Relaxed structures: Im-3m Mo(111) on Fm-3m CaF2(111)

3 cells of Mo(111) on 4 of CaF2(111), with [11-2] along [10-1]; the film is strained by −0.5% and −0.5% in the plane and +0.5% along its normal. The learned potential PET-MAD placed the film on the substrate, for up to three pairs of terminations. DFT then relaxed up to 6 Å on each side of the interface, with the rest of the substrate held and the rest of the film rigid, and the same atoms of each slab alone.

The interface (Ca24F48Mo39), relaxed in r2SCAN+rVV10:
111
Lattice="7.6747 0 0 -3.8374 6.6465 0 0 0 43.2" pbc="T T F"
F 0.004 0.002 6.724
F 3.842 0.002 6.724
F -1.914 3.325 6.724
F 1.923 3.325 6.724
Ca 1.921 1.106 7.533
Ca 5.758 1.106 7.533
Ca 0.002 4.429 7.533
Ca 3.839 4.429 7.533
F 0.004 2.216 8.324
F 3.842 2.216 8.324
F -1.914 5.539 8.324
F 1.923 5.539 8.324
F 1.919 1.107 9.866
F 5.756 1.107 9.866
F 0 4.431 9.866
F 3.838 4.431 9.866
Ca -0.004 2.215 10.65
Ca 3.834 2.215 10.65
Ca -1.922 5.538 10.65
Ca 1.915 5.538 10.65
F 1.919 3.322 11.438
F 5.756 3.322 11.438
F 0 6.645 11.438
F 3.838 6.645 11.438
F 0 2.216 13.009
F 3.837 2.216 13.009
F -1.919 5.539 13.009
F 1.919 5.539 13.009
Ca 0 0 13.793
Ca 3.837 0 13.793
Ca -1.919 3.323 13.793
Ca 1.919 3.323 13.793
F 1.919 1.108 14.576
F 5.756 1.108 14.576
F 0 4.431 14.576
F 3.837 4.431 14.576
F 0 0 16.143
F 3.837 0 16.143
F -1.919 3.323 16.143
F 1.919 3.323 16.143
Ca 1.919 1.108 16.926
Ca 5.756 1.108 16.926
Ca 0 4.431 16.926
Ca 3.837 4.431 16.926
F 0 2.216 17.709
F 3.837 2.216 17.709
F -1.919 5.539 17.709
F 1.919 5.539 17.709
F 1.919 1.107 19.273
F 5.756 1.094 19.269
F 0.013 4.438 19.269
F 3.826 4.438 19.269
Ca -0.011 2.216 20.05
Ca 1.919 5.538 20.048
Ca 3.844 2.225 20.051
Ca -1.913 5.528 20.051
F 0.007 0.001 20.846
F 3.834 0.004 20.847
F -1.918 3.323 20.794
F 1.917 3.317 20.846
F 3.932 2.246 22.38
F -0.072 2.281 22.379
F -1.941 5.441 22.381
F 1.922 5.538 22.397
Ca 3.9 0.115 23.154
Ca 1.788 3.317 23.155
Ca -3.769 6.535 23.156
Ca -1.915 3.324 23.256
F 1.918 1.105 23.623
F 5.979 1.09 24.026
F 3.708 4.244 24.032
F -0.086 4.634 24.025
Mo 6.921 1.153 26.131
Mo 3.303 3.41 26.128
Mo -0.603 5.419 26.133
Mo 1.933 1.12 26.811
Mo -1.907 3.331 26.941
Mo 1.932 5.548 26.917
Mo 0.677 3.304 27.65
Mo -3.175 5.578 27.649
Mo 4.453 1.111 27.65
Mo -0.627 1.123 28.65
Mo 3.218 3.337 28.654
Mo -0.629 5.545 28.651
Mo 1.932 1.117 29.491
Mo 1.932 5.549 29.53
Mo -1.905 3.333 29.562
Mo 4.488 1.117 30.448
Mo 0.66 3.334 30.448
Mo -3.183 5.558 30.45
Mo -0.626 1.119 31.357
Mo 3.212 3.334 31.357
Mo -0.626 5.55 31.357
Mo 1.934 1.118 32.313
Mo -1.904 3.333 32.313
Mo 1.934 5.549 32.313
Mo 4.493 1.118 33.207
Mo 0.655 3.334 33.207
Mo -3.182 5.549 33.207
Mo -0.623 1.116 34.108
Mo 3.214 3.332 34.108
Mo -0.623 5.547 34.108
Mo 1.935 1.117 35.105
Mo -1.903 3.333 35.105
Mo 1.935 5.548 35.105
Mo 4.492 1.118 35.84
Mo 0.655 3.333 35.84
Mo -3.182 5.549 35.84
Mo -0.623 1.116 36.56
Mo 3.214 3.331 36.56
Mo -0.623 5.547 36.56

The strained slab of Im-3m Mo(111) alone (Mo39), relaxed in r2SCAN+rVV10:
39
Lattice="7.6747 0 0 -3.8374 6.6465 0 0 0 24" pbc="T T F"
Mo -0.626 1.107 6.784
Mo 3.211 3.322 6.784
Mo -0.626 5.538 6.784
Mo 1.935 1.113 7.518
Mo -1.902 3.328 7.518
Mo 1.935 5.544 7.518
Mo 4.492 1.111 8.252
Mo 0.655 3.327 8.252
Mo -3.183 5.542 8.252
Mo -0.622 1.115 9.25
Mo 3.216 3.331 9.25
Mo -0.622 5.546 9.25
Mo 1.935 1.113 10.144
Mo -1.902 3.329 10.144
Mo 1.935 5.545 10.144
Mo 4.495 1.116 11.071
Mo 0.658 3.332 11.071
Mo -3.179 5.547 11.071
Mo -0.623 1.115 11.99
Mo 3.215 3.33 11.99
Mo -0.623 5.545 11.99
Mo 1.937 1.113 12.946
Mo -1.901 3.329 12.946
Mo 1.937 5.545 12.946
Mo 4.496 1.114 13.84
Mo 0.658 3.329 13.84
Mo -3.179 5.545 13.84
Mo -0.62 1.112 14.741
Mo 3.217 3.328 14.741
Mo -0.62 5.543 14.741
Mo 1.937 1.113 15.738
Mo -1.9 3.328 15.738
Mo 1.938 5.544 15.738
Mo 4.495 1.114 16.473
Mo 0.658 3.329 16.473
Mo -3.179 5.545 16.473
Mo -0.62 1.111 17.194
Mo 3.217 3.327 17.194
Mo -0.62 5.542 17.194
